Relaxed structures from a DFT study of interstitial H in amorphous InGaZnO4

They can include metastable forms and reference structures, such as a clean host or a free molecule. Learned potentials proposed many of the starting structures, and made any amorphous part.

A periodic cell (Ga24HIn24O96Zn24, charge +1), relaxed in HSE06:
169
Lattice="12.8387 0 0 0 12.8387 0 0 0 12.8387" pbc="T T T"
O 3.599 3.202 0.021
O 2.432 6.07 0.13
In 6.76 12.172 0.298
O 6.731 3.82 0.42
O 0.079 9.47 0.384
Zn 11.339 2.888 0.529
O 9.873 6.623 0.476
O 7.164 9.954 0.496
O 5.486 1 0.619
O 9.971 9.727 0.582
In 8.503 8.222 0.688
In 1.595 2.358 0.798
Ga 5.294 2.787 0.806
In 0.886 7.657 0.801
Zn 3.634 10.202 0.85
Zn 9.478 11.598 1.016
O 4.989 6.124 1.109
O 2.891 8.406 1.089
O 2.367 11.682 1.24
Zn 4.03 0.054 1.409
O 12.546 1.571 1.452
Zn 8.421 3.572 1.457
O 5.125 11.272 1.523
O 11.343 11.945 1.511
Ga 3.432 5.16 1.552
Zn 11.664 9.997 1.73
Zn 10.887 5.983 2.007
O 1.948 3.987 2.099
O 10.466 4.018 2.063
O 7.972 12.143 2.132
O 2.662 1.202 2.342
O 12.777 6.602 2.317
O 4.667 3.563 2.445
O 7.721 8.277 2.632
In 6.463 10.045 2.604
Zn 6.081 6.775 2.706
O 7.554 2.302 2.827
O 7.612 5.273 2.817
Zn 11.786 0.434 2.936
Ga 1.967 12.333 2.948
Ga 3.182 8.062 2.968
O 2.893 6.239 3.071
O 4.958 8.5 3.172
Ga 8.304 0.697 3.303
O 11.364 9.332 3.54
O 10.157 1.354 3.592
In 3.065 2.777 3.619
In 0.83 5.152 3.604
O 10.133 6.688 3.634
O 1.738 8.998 3.552
Ga 10.611 3.174 3.686
In 6.351 3.828 3.661
Zn 9.423 8.466 3.692
Zn 0.002 8.094 3.838
O 0.459 12.605 3.897
Ga 8.776 5.672 4.193
O 3.184 11.731 4.163
O 12.311 3.609 4.273
O 5.398 5.726 4.349
O 6.199 10.516 4.585
O 9.304 3.957 4.767
O 2.388 4.315 4.819
Ga 3.598 5.758 4.942
O 8.221 12.689 4.93
O 4.303 1.889 4.984
O 0.162 6.598 5.02
Zn 2.273 10.197 4.983
Zn 5.077 8.995 5.178
O 9.064 9.507 5.246
Zn 4.175 12.8 5.41
O 3.459 7.526 5.463
In 11.016 10.106 5.531
O 6.661 3.751 5.73
O 11.083 12.129 5.656
Zn 9.822 0.675 5.765
O 8.19 6.356 5.808
Ga 7.097 11.502 5.804
O 0.608 10.336 6.023
In 0.235 12.391 6.056
In 12.503 3.213 6.305
Ga 8.396 3.315 6.258
In 6.167 6.02 6.407
O 10.66 2.384 6.519
O 6.201 8.122 6.535
O 3.745 10.025 6.455
O 5.823 12.743 6.503
O 0.683 1.488 6.572
In 4.729 3.064 6.602
Zn 8.158 8.524 6.563
O 4.219 5.077 6.696
Ga 12.786 6.442 6.78
O 2.676 12.637 6.913
O 8.373 1.591 7.012
O 0.71 4.742 7.152
O 11.413 9.01 7.231
Zn 9.342 6.016 7.391
In 2.998 8.176 7.351
O 7.411 10.586 7.451
Ga 6.763 0.969 7.682
O 11.247 5.921 7.688
O 0.94 7.698 7.69
Ga 2.024 1.279 7.792
O 3.069 2.737 7.838
O 8.668 4.232 7.847
Ga 3.142 11.14 7.825
Ga 0.182 9.77 7.891
Zn 6.08 9.282 8.126
O 5.952 2.539 8.165
O 12.475 11.564 8.219
In 2.385 4.606 8.342
O 8.865 7.693 8.274
In 9.956 2.321 8.481
O 2.014 9.841 8.525
O 6.201 5.994 8.601
O 3.006 6.483 8.788
O 4.478 8.6 8.924
Zn 10.49 8.717 8.903
O 11.885 3.195 9.095
Ga 11.756 5.031 9.218
O 6.978 0.142 9.279
In 6.939 3.987 9.335
O 10.11 0.452 9.4
O 1.326 0.851 9.427
Ga 4.724 6.774 9.388
In 7.879 11.171 9.538
O 3.728 11.645 9.506
Ga 11.237 11.862 9.493
Ga 1.036 7.578 9.622
O 0.551 5.775 9.719
O 12.565 8.92 9.743
O 9.848 10.546 9.674
O 7.042 9.23 9.984
O 8.633 2.739 10.073
In 8.046 7.347 10.17
Zn 5.294 12.711 10.197
Zn 3.338 9.762 10.309
O 2.203 3.697 10.352
In 0.24 2.248 10.596
O 10.642 5.316 10.643
Ga 2.45 0.026 10.667
O 5.325 3.947 10.699
O 3.943 1.132 10.776
O 7.755 5.365 10.799
O 9.98 8.098 10.877
Ga 3.835 2.966 10.992
O 2.109 8.197 11.031
O 4.639 6.605 11.183
In 9.389 1.239 11.332
Zn 9.213 4.203 11.346
Zn 0.416 9.878 11.344
O 6.241 11.365 11.255
O 11.848 11.384 11.253
O 2.017 11.192 11.492
O 11.456 1.408 11.638
In 1.175 5.151 11.635
Zn 10.388 9.984 11.553
Ga 6.255 9.457 11.747
Ga 10.878 6.756 11.784
O 4.414 9.295 11.987
O 1.375 0.912 12.059
O 7.077 7.615 12.105
In 6.105 5.508 12.203
O 12.642 6.682 12.169
O 8.691 12.425 12.239
Ga 3.523 7.578 12.271
O 0.211 3.514 12.365
H 2.029 11.38 12.47
O 9.464 2.899 12.738
In 12.415 12.795 12.773

A periodic cell (Ga24HIn24O96Zn24, charge -1), relaxed in r2SCAN:
169
Lattice="12.8387 0 0 0 12.8387 0 0 0 12.8387" pbc="T T T"
O 3.638 3.126 0.012
O 2.42 6.046 0.115
O 12.637 9.335 0.14
In 6.578 12.215 0.343
In 12.697 12.528 0.259
O 6.706 3.781 0.461
O 9.825 6.546 0.456
O 9.938 9.703 0.531
O 7.12 9.993 0.534
Zn 3.093 10.522 0.525
In 0.837 7.617 0.643
Zn 11.397 2.731 0.661
In 8.503 8.2 0.691
In 1.65 2.344 0.867
Ga 5.263 2.757 0.904
Zn 9.434 11.57 0.873
O 2.759 8.533 0.987
O 5.478 0.976 1.148
O 4.962 6.189 1.066
O 4.803 11.167 1.409
O 1.525 11.605 1.372
Zn 8.422 3.625 1.483
Ga 3.414 5.204 1.567
O 11.222 11.873 1.648
O 12.673 1.481 1.671
Zn 11.611 9.936 1.716
Zn 10.904 5.959 1.974
O 7.975 12.274 1.958
O 1.94 4.018 2.129
O 10.503 4 2.07
O 12.754 6.655 2.273
Zn 4.274 12.778 2.291
O 2.704 1.194 2.394
O 4.608 3.667 2.463
In 6.238 9.926 2.478
O 7.635 8.22 2.609
Zn 6.059 6.747 2.68
O 7.549 2.375 2.848
O 7.575 5.262 2.778
Ga 3.1 8.144 2.827
O 2.848 6.311 3.043
Ga 1.729 12.468 2.969
Zn 11.711 0.366 3.054
Ga 8.276 0.742 3.206
O 4.88 8.438 3.157
O 1.702 9.084 3.508
O 11.314 9.325 3.525
O 10.105 1.371 3.555
In 0.793 5.199 3.591
O 10.09 6.709 3.558
In 3.018 2.829 3.653
Ga 10.618 3.172 3.71
In 6.306 3.834 3.703
Zn 9.333 8.458 3.707
Zn 12.829 8.146 3.762
O 3.233 11.887 3.95
O 0.422 12.834 4.145
Ga 8.737 5.697 4.151
O 12.306 3.635 4.311
O 5.373 5.738 4.348
O 6.089 10.572 4.428
O 9.289 4 4.724
O 2.348 4.374 4.839
O 8.159 12.683 4.804
O 4.373 1.947 4.924
Ga 3.57 5.795 4.938
Zn 2.244 10.276 4.906
O 0.121 6.677 4.966
Zn 5.059 8.994 5.148
O 9.018 9.505 5.236
Zn 4.127 0.034 5.398
O 3.422 7.534 5.462
In 10.994 10.082 5.526
Zn 9.739 0.635 5.664
Ga 7.054 11.48 5.681
O 11.018 12.111 5.662
O 6.665 3.752 5.766
O 8.154 6.371 5.763
O 0.605 10.367 5.998
Ga 8.43 3.301 6.214
In 0.144 12.421 6.238
O 3.688 10.073 6.261
O 10.535 2.331 6.356
In 12.431 3.229 6.357
In 6.142 6.098 6.41
O 5.788 12.733 6.431
In 4.758 3.055 6.638
O 6.118 8.189 6.554
O 4.194 5.076 6.713
Ga 12.791 6.545 6.733
Zn 8.023 8.74 6.682
O 2.681 12.694 6.845
O 0.507 1.498 6.947
O 8.303 1.544 6.976
O 0.701 4.838 7.08
O 11.426 9.02 7.236
Zn 9.287 6.081 7.331
In 3.074 8.235 7.342
O 7.408 10.61 7.295
O 11.205 6.162 7.647
O 0.979 7.781 7.65
Ga 6.74 0.851 7.684
Ga 3.248 11.186 7.703
O 3.033 2.718 7.785
O 8.673 4.235 7.811
Ga 2.028 1.232 7.949
Ga 0.244 9.742 7.883
O 5.929 2.427 8.216
O 12.489 11.532 8.216
In 2.382 4.627 8.288
O 8.828 7.747 8.264
Zn 5.977 9.759 8.287
In 9.831 2.19 8.398
O 11.594 3.469 8.505
O 2.126 9.935 8.51
O 6.195 5.925 8.587
O 2.961 6.545 8.792
O 4.582 8.54 8.906
Zn 10.491 8.754 8.896
O 4.534 11.227 8.995
H 12.236 2.932 9.087
Ga 11.686 5.223 9.137
O 7.123 0.086 9.287
In 6.987 3.954 9.295
Ga 4.729 6.738 9.369
O 1.602 0.433 9.503
O 10.302 0.486 9.524
Ga 1.12 7.536 9.598
Ga 11.401 11.843 9.621
O 0.537 5.75 9.675
O 12.671 8.933 9.728
O 10.034 10.533 9.834
O 8.66 2.686 10.081
O 7.144 9.381 10.07
In 8.107 11.313 10.107
Zn 5.353 12.665 10.053
In 8.049 7.402 10.167
Zn 3.561 9.801 10.223
O 2.464 3.838 10.316
O 10.631 5.214 10.606
O 5.484 3.835 10.747
O 4.088 1.052 10.819
In 0.133 1.956 10.762
O 7.788 5.379 10.786
O 10.069 8.023 10.839
Ga 2.559 0 10.985
Ga 3.941 2.933 10.984
O 2.073 8.165 11.082
O 4.607 6.488 11.155
Zn 0.796 9.944 11.238
O 12.182 11.378 11.287
In 9.495 1.243 11.426
Zn 9.182 4.167 11.361
O 6.108 11.408 11.352
O 2.505 11.059 11.463
In 1.194 4.993 11.588
Zn 10.92 9.729 11.643
Ga 10.853 6.636 11.773
Ga 6.242 9.455 11.78
O 4.457 9.172 11.921
O 8.583 12.335 12.033
O 11.454 1.147 12.097
O 7.074 7.619 12.099
O 1.453 0.882 12.173
In 6.113 5.456 12.185
O 12.601 6.464 12.167
Ga 3.548 7.549 12.266
O 0.246 3.429 12.51
O 9.472 2.911 12.776

A periodic cell (Ga24HIn24O96Zn24, charge -1), relaxed in HSE06:
169
Lattice="12.8387 0 0 0 12.8387 0 0 0 12.8387" pbc="T T T"
O 3.642 3.112 0.011
O 2.428 6.053 0.095
O 12.643 9.317 0.15
In 12.699 12.551 0.255
In 6.577 12.219 0.368
O 6.698 3.779 0.459
O 9.852 6.587 0.463
O 9.929 9.723 0.531
O 7.111 10.007 0.55
Zn 3.077 10.53 0.53
Zn 11.405 2.747 0.663
In 0.837 7.606 0.654
In 8.512 8.219 0.692
In 1.652 2.35 0.866
Ga 5.262 2.752 0.904
Zn 9.441 11.595 0.865
O 2.752 8.526 0.975
O 4.974 6.157 1.06
O 5.477 0.974 1.15
O 4.797 11.165 1.414
O 1.52 11.633 1.374
Zn 8.417 3.607 1.477
Ga 3.409 5.214 1.557
O 11.235 11.878 1.632
O 12.684 1.487 1.669
Zn 11.607 9.945 1.72
O 7.991 12.308 1.944
Zn 10.894 5.952 1.988
O 1.953 4.023 2.121
O 10.502 3.987 2.091
O 12.762 6.638 2.274
Zn 4.261 12.779 2.289
O 2.694 1.211 2.399
O 4.617 3.651 2.465
In 6.217 9.905 2.469
O 7.637 8.217 2.59
Zn 6.062 6.731 2.675
O 7.585 5.246 2.801
Ga 3.099 8.14 2.816
O 7.551 2.374 2.857
Zn 11.711 0.368 3.039
O 2.849 6.313 3.029
Ga 1.718 12.492 2.973
O 4.876 8.428 3.146
Ga 8.282 0.748 3.214
O 1.713 9.081 3.509
O 11.326 9.308 3.53
O 10.11 1.368 3.563
In 3.027 2.842 3.643
In 0.79 5.187 3.592
O 10.084 6.678 3.58
Ga 10.622 3.164 3.73
In 6.303 3.833 3.691
Zn 9.325 8.425 3.709
Zn 0.008 8.133 3.772
O 3.221 11.909 3.947
O 0.404 12.817 4.146
Ga 8.745 5.658 4.177
O 12.303 3.639 4.331
O 5.365 5.727 4.338
O 6.095 10.557 4.406
O 9.296 3.965 4.763
O 2.345 4.379 4.814
O 8.156 12.677 4.8
O 4.338 1.961 4.942
Ga 3.567 5.794 4.93
Zn 2.243 10.286 4.907
O 0.129 6.657 4.971
Zn 5.058 8.985 5.148
O 9.034 9.451 5.247
Zn 4.113 0.051 5.409
O 3.412 7.525 5.464
In 10.98 10.061 5.521
Zn 9.744 0.622 5.662
O 6.635 3.737 5.744
Ga 7.033 11.482 5.663
O 11.003 12.075 5.667
O 8.145 6.317 5.78
O 0.621 10.392 6.017
Ga 8.375 3.307 6.229
In 0.108 12.421 6.24
O 3.688 10.059 6.263
O 10.595 2.265 6.388
In 12.448 3.202 6.364
In 6.127 6.078 6.395
O 5.801 12.75 6.413
O 6.116 8.147 6.523
In 4.74 3.056 6.644
O 4.183 5.063 6.686
Ga 12.804 6.522 6.736
Zn 7.996 8.731 6.684
O 0.559 1.482 6.904
O 2.729 12.691 6.871
O 8.311 1.555 6.969
O 0.7 4.814 7.092
O 11.432 9.046 7.241
Zn 9.286 6.08 7.349
In 3.073 8.223 7.337
O 7.373 10.59 7.257
O 11.214 6.169 7.649
O 0.98 7.772 7.646
Ga 6.749 0.854 7.672
Ga 3.249 11.167 7.706
O 3.036 2.72 7.813
O 8.664 4.226 7.813
Ga 0.244 9.76 7.886
Ga 2.045 1.22 7.952
O 5.945 2.434 8.191
O 12.476 11.543 8.225
In 2.377 4.62 8.299
O 8.818 7.744 8.289
Zn 5.971 9.786 8.316
In 9.837 2.192 8.39
O 11.582 3.486 8.506
O 2.127 9.919 8.502
O 6.157 5.871 8.554
O 2.97 6.529 8.773
O 4.588 8.522 8.883
Zn 10.477 8.784 8.887
O 4.527 11.209 9.008
H 12.217 2.955 9.081
Ga 11.691 5.233 9.138
O 7.106 0.057 9.261
In 6.979 3.955 9.293
Ga 4.731 6.724 9.352
O 1.614 0.404 9.487
O 10.299 0.502 9.534
Ga 1.113 7.548 9.585
Ga 11.393 11.857 9.63
O 0.537 5.763 9.68
O 12.68 8.948 9.725
O 10.018 10.557 9.841
O 8.664 2.692 10.068
O 7.154 9.408 10.088
Zn 5.346 12.653 10.062
In 8.075 7.434 10.201
Zn 3.544 9.781 10.221
In 8.107 11.341 10.15
O 2.487 3.87 10.326
O 10.631 5.25 10.602
O 4.076 1.05 10.811
In 0.121 1.986 10.768
O 5.492 3.818 10.751
O 7.769 5.405 10.775
O 10.084 8.039 10.847
Ga 2.543 0.005 10.982
Ga 3.94 2.928 10.987
O 2.095 8.172 11.046
O 4.632 6.502 11.144
Zn 0.788 9.95 11.244
Zn 9.181 4.187 11.327
O 12.17 11.387 11.298
In 9.51 1.273 11.425
O 6.126 11.428 11.377
O 2.497 11.066 11.469
In 1.197 4.996 11.583
Zn 10.919 9.745 11.65
Ga 10.873 6.656 11.779
Ga 6.244 9.467 11.79
O 4.465 9.17 11.912
O 8.586 12.379 12.032
O 11.452 1.162 12.109
O 7.097 7.646 12.105
O 1.445 0.9 12.166
In 6.103 5.439 12.173
O 12.619 6.474 12.16
Ga 3.54 7.554 12.236
O 0.261 3.452 12.531
O 9.479 2.943 12.757

A periodic cell (Ga24HIn24O96Zn24, charge -1), relaxed in r2SCAN:
169
Lattice="12.8387 0 0 0 12.8387 0 0 0 12.8387" pbc="T T T"
O 3.614 3.198 0.044
O 12.632 9.383 0.144
O 2.436 6.096 0.15
In 12.654 12.603 0.179
In 6.548 12.255 0.289
O 6.687 3.762 0.442
O 9.825 6.565 0.464
O 9.925 9.721 0.543
O 7.111 10.026 0.496
Zn 3.084 10.573 0.457
Zn 11.363 2.776 0.617
In 0.825 7.69 0.707
In 8.487 8.216 0.657
In 1.604 2.382 0.874
Ga 5.237 2.768 0.925
Zn 9.378 11.572 0.859
O 2.767 8.574 0.974
O 4.995 6.171 1.096
O 5.462 0.995 1.167
O 1.509 11.643 1.301
O 4.794 11.191 1.356
Zn 8.414 3.622 1.499
O 12.594 1.535 1.607
Ga 3.432 5.21 1.581
O 11.193 11.938 1.573
Zn 11.607 10.001 1.711
O 7.946 12.311 1.944
Zn 10.9 5.987 1.983
O 1.922 4.042 2.128
O 10.532 4.02 2.091
O 12.759 6.67 2.305
Zn 4.261 12.787 2.285
O 2.655 1.218 2.39
In 6.238 9.97 2.447
O 4.6 3.663 2.497
O 7.64 8.244 2.586
Zn 6.105 6.784 2.67
O 7.655 5.238 2.779
Ga 3.111 8.165 2.824
O 7.57 2.376 2.875
Ga 1.73 12.44 2.932
Zn 11.712 0.381 3.02
O 2.861 6.327 3.035
O 4.886 8.48 3.139
Ga 8.302 0.742 3.234
O 1.682 9.083 3.48
O 11.325 9.359 3.509
O 10.142 1.384 3.616
In 0.81 5.231 3.626
O 10.109 6.728 3.581
In 2.996 2.825 3.676
Ga 10.68 3.182 3.725
In 6.327 3.863 3.692
Zn 9.338 8.476 3.702
Zn 12.809 8.151 3.812
O 3.257 11.884 3.892
O 0.4 12.764 4.095
Ga 8.797 5.666 4.179
O 12.388 3.596 4.309
O 5.433 5.788 4.3
O 6.142 10.583 4.412
O 9.373 3.982 4.796
O 8.247 12.669 4.822
O 2.374 4.406 4.852
Ga 3.631 5.812 4.918
Zn 2.232 10.248 4.906
O 4.315 1.948 4.985
O 0.078 6.672 5.024
Zn 5.093 9.006 5.125
O 9.07 9.522 5.24
Zn 4.128 0.019 5.391
O 3.403 7.544 5.418
In 11.049 10.103 5.538
Zn 9.814 0.664 5.732
O 6.685 3.772 5.747
Ga 7.105 11.485 5.678
O 8.213 6.348 5.788
O 11.079 12.128 5.779
O 0.558 10.298 5.969
O 3.706 10.004 6.206
In 12.637 3.116 6.341
Ga 8.416 3.329 6.255
In 0.248 12.411 6.254
In 6.203 6.133 6.407
O 5.837 12.76 6.379
O 10.743 2.336 6.508
O 6.178 8.221 6.532
In 4.747 3.133 6.648
O 4.304 5.173 6.656
Zn 8.09 8.77 6.694
O 2.553 12.488 6.685
Ga 12.708 6.516 6.792
O 0.777 1.457 6.917
O 8.404 1.579 6.974
O 0.615 4.803 7.162
O 11.434 8.947 7.238
In 3.068 8.152 7.326
O 7.444 10.625 7.31
Zn 9.318 6.069 7.386
Ga 6.787 0.901 7.63
Ga 3.302 11.12 7.638
O 2.998 2.861 7.734
O 0.973 7.71 7.691
O 11.208 6.016 7.783
O 8.731 4.227 7.853
Ga 0.248 9.709 7.873
Ga 2.344 1.142 7.97
O 6.001 2.492 8.155
Zn 5.989 9.679 8.243
O 8.837 7.746 8.275
O 12.553 11.503 8.251
In 2.244 4.601 8.428
H 3.819 0.597 8.535
In 9.997 2.279 8.462
O 2.139 9.887 8.455
O 6.268 5.946 8.62
O 2.976 6.453 8.815
O 4.573 8.45 8.86
Zn 10.49 8.745 8.915
O 4.581 11.081 8.936
O 11.909 3.152 9.143
O 7.05 0.126 9.25
Ga 11.751 4.991 9.215
In 6.998 3.946 9.328
Ga 4.739 6.672 9.37
O 10.262 0.453 9.472
O 1.409 0.77 9.575
Ga 1.069 7.533 9.623
Ga 11.371 11.83 9.578
O 0.564 5.721 9.741
O 12.645 8.935 9.738
O 9.995 10.533 9.8
Zn 5.226 12.662 9.927
O 7.126 9.381 10.04
In 8.056 11.341 10.006
O 8.691 2.703 10.092
In 8.01 7.386 10.157
Zn 3.528 9.772 10.16
O 2.229 3.62 10.408
In 0.196 2.133 10.665
O 5.357 3.877 10.678
O 10.635 5.22 10.65
O 7.77 5.354 10.834
O 10.032 8.042 10.861
Ga 2.462 0.071 10.957
O 4.059 1.022 10.969
Ga 3.877 2.895 11.025
O 2.068 8.181 11.057
O 4.582 6.501 11.172
Zn 0.75 9.972 11.236
O 12.117 11.395 11.277
O 6.082 11.45 11.291
In 9.495 1.228 11.386
Zn 9.196 4.166 11.4
O 2.442 11.11 11.359
Zn 10.857 9.768 11.637
In 1.203 5.082 11.677
Ga 6.222 9.507 11.737
Ga 10.85 6.663 11.774
O 11.517 1.27 11.871
O 4.429 9.224 11.879
O 8.57 12.34 11.997
O 7.043 7.638 12.082
O 1.419 0.955 12.186
In 6.082 5.456 12.195
O 12.602 6.544 12.201
Ga 3.527 7.602 12.243
O 0.19 3.466 12.408
O 9.459 2.872 12.805

A periodic cell (Ga24HIn24O96Zn24, charge -1), relaxed in HSE06:
169
Lattice="12.8387 0 0 0 12.8387 0 0 0 12.8387" pbc="T T T"
O 3.623 3.188 0.046
O 2.445 6.095 0.125
O 12.638 9.368 0.152
In 12.659 12.615 0.187
In 6.549 12.254 0.318
O 6.683 3.759 0.432
O 9.852 6.61 0.47
O 9.918 9.742 0.547
O 7.1 10.038 0.514
Zn 3.073 10.577 0.46
Zn 11.37 2.789 0.619
In 0.826 7.679 0.71
In 8.496 8.236 0.664
In 1.607 2.384 0.873
Ga 5.243 2.762 0.926
Zn 9.389 11.598 0.86
O 2.758 8.562 0.96
O 5.005 6.142 1.08
O 5.459 0.99 1.164
O 1.505 11.662 1.31
O 4.788 11.188 1.363
Zn 8.409 3.61 1.489
O 12.605 1.543 1.605
Ga 3.433 5.212 1.565
O 11.208 11.943 1.57
Zn 11.606 10.007 1.717
O 7.962 12.342 1.935
Zn 10.895 5.985 1.993
O 1.936 4.043 2.113
O 10.54 4.014 2.098
O 12.772 6.657 2.303
Zn 4.254 12.786 2.285
O 2.651 1.232 2.393
In 6.217 9.948 2.443
O 4.617 3.648 2.5
O 7.643 8.243 2.574
Zn 6.11 6.769 2.658
O 7.666 5.227 2.79
Ga 3.112 8.156 2.808
O 7.572 2.376 2.871
Ga 1.724 12.464 2.938
Zn 11.717 0.389 3.016
O 2.87 6.323 3.017
O 4.882 8.468 3.127
Ga 8.306 0.751 3.241
O 1.696 9.07 3.485
O 11.343 9.348 3.518
O 10.145 1.385 3.622
In 0.816 5.22 3.617
O 10.105 6.708 3.594
In 3.014 2.834 3.664
Ga 10.68 3.18 3.73
In 6.337 3.863 3.684
Zn 9.341 8.457 3.705
Zn 12.826 8.135 3.822
O 3.244 11.901 3.893
O 0.396 12.769 4.101
Ga 8.802 5.643 4.193
O 12.387 3.597 4.311
O 5.439 5.778 4.284
O 6.141 10.572 4.391
O 9.376 3.962 4.808
O 2.376 4.409 4.82
O 8.236 12.672 4.82
Ga 3.64 5.806 4.903
Zn 2.227 10.252 4.907
O 4.279 1.952 5.001
O 0.089 6.644 5.025
Zn 5.089 8.996 5.127
O 9.097 9.485 5.25
Zn 4.1 0.033 5.41
O 3.406 7.527 5.425
In 11.047 10.101 5.536
Zn 9.814 0.654 5.738
O 6.679 3.737 5.724
Ga 7.074 11.494 5.66
O 8.206 6.304 5.8
O 11.08 12.115 5.783
O 0.554 10.311 5.976
O 3.698 9.993 6.211
In 12.64 3.098 6.324
Ga 8.399 3.325 6.261
In 0.238 12.41 6.256
In 6.195 6.117 6.393
O 5.835 12.776 6.37
O 10.762 2.323 6.531
O 6.179 8.188 6.51
O 4.316 5.145 6.612
In 4.747 3.121 6.651
Zn 8.07 8.768 6.689
O 2.546 12.478 6.703
Ga 12.733 6.473 6.791
O 0.78 1.451 6.904
O 8.413 1.577 6.977
O 0.618 4.762 7.176
In 3.06 8.139 7.322
O 11.428 8.993 7.254
O 7.405 10.608 7.265
Zn 9.316 6.067 7.402
Ga 6.796 0.895 7.627
Ga 3.29 11.104 7.642
O 0.967 7.693 7.688
O 3.008 2.854 7.751
O 11.219 5.999 7.77
O 8.728 4.215 7.854
Ga 0.24 9.727 7.877
Ga 2.329 1.143 7.977
O 6.016 2.49 8.14
O 8.828 7.742 8.297
Zn 5.981 9.692 8.255
O 12.553 11.519 8.266
In 2.242 4.582 8.439
O 2.129 9.867 8.444
H 3.793 0.574 8.547
In 9.998 2.289 8.464
O 6.236 5.896 8.584
O 2.993 6.424 8.78
O 4.571 8.436 8.837
Zn 10.468 8.782 8.911
O 4.56 11.072 8.948
O 7.043 0.092 9.233
O 11.886 3.166 9.191
Ga 11.751 5.001 9.223
In 6.988 3.949 9.319
Ga 4.742 6.661 9.347
O 10.29 0.489 9.494
O 1.392 0.8 9.589
Ga 1.053 7.544 9.612
Ga 11.369 11.845 9.589
O 0.564 5.731 9.744
O 12.65 8.948 9.74
O 9.979 10.567 9.813
Zn 5.226 12.65 9.938
O 8.686 2.711 10.085
O 7.131 9.402 10.056
In 8.049 11.361 10.072
In 8.037 7.42 10.19
Zn 3.517 9.756 10.158
O 2.246 3.643 10.415
O 10.627 5.263 10.644
In 0.173 2.132 10.681
O 5.364 3.864 10.681
O 7.75 5.382 10.819
O 10.046 8.065 10.869
Ga 2.448 0.082 10.954
O 4.045 1.024 10.959
Ga 3.878 2.894 11.029
O 2.086 8.18 11.021
O 4.609 6.517 11.155
Zn 0.745 9.98 11.239
O 12.113 11.407 11.29
O 6.101 11.463 11.319
In 9.504 1.259 11.389
Zn 9.19 4.19 11.367
O 2.433 11.122 11.358
Zn 10.859 9.787 11.648
In 1.207 5.083 11.669
Ga 10.866 6.688 11.78
Ga 6.222 9.511 11.752
O 11.514 1.274 11.893
O 4.432 9.221 11.874
O 8.575 12.382 12.003
O 7.069 7.667 12.09
O 1.414 0.962 12.192
In 6.07 5.436 12.176
O 12.617 6.546 12.197
Ga 3.523 7.601 12.215
O 0.207 3.47 12.401
O 9.47 2.906 12.784
